Relaxed crystal structures

NdCuS2 (P21/c), relaxed in r2SCAN:
{"group": "P2_1/c", "cell": {"a": 6.522, "b": 7.19, "c": 6.863, "beta": 97.74}, "sites": [["Nd", "4e", 0.191, 0.0514, 0.3013], ["Cu", "4e", 0.4232, 0.6594, 0.4465], ["S", "4e", 0.0861, 0.7256, 0.4983], ["S", "4e", 0.4128, 0.1154, 0.7239]]}

AgCu2AsS4 (I-42m), relaxed in r2SCAN:
{"group": "I-42m", "cell": {"a": 5.53, "c": 10.172}, "sites": [["Ag", "2a", 0, 0, 0], ["Cu", "4d", 0, 0.5, 0.25], ["As", "2b", 0, 0, 0.5], ["S", "8i", 0.2265, 0.2265, 0.3661]]}

AgCu2AsS4 (Pmn21), relaxed in r2SCAN:
{"group": "Pmn2_1", "cell": {"a": 7.726, "b": 6.436, "c": 6.266}, "sites": [["Ag", "2a", 0, 0.1536, 0.497], ["Cu", "4b", 0.2496, 0.3275, -0.0073], ["As", "2a", 0, 0.8195, -0.0121], ["S", "2a", 0, 0.7874, 0.3431], ["S", "2a", 0, 0.1558, 0.898], ["S", "4b", 0.2312, 0.6573, 0.8562]]}
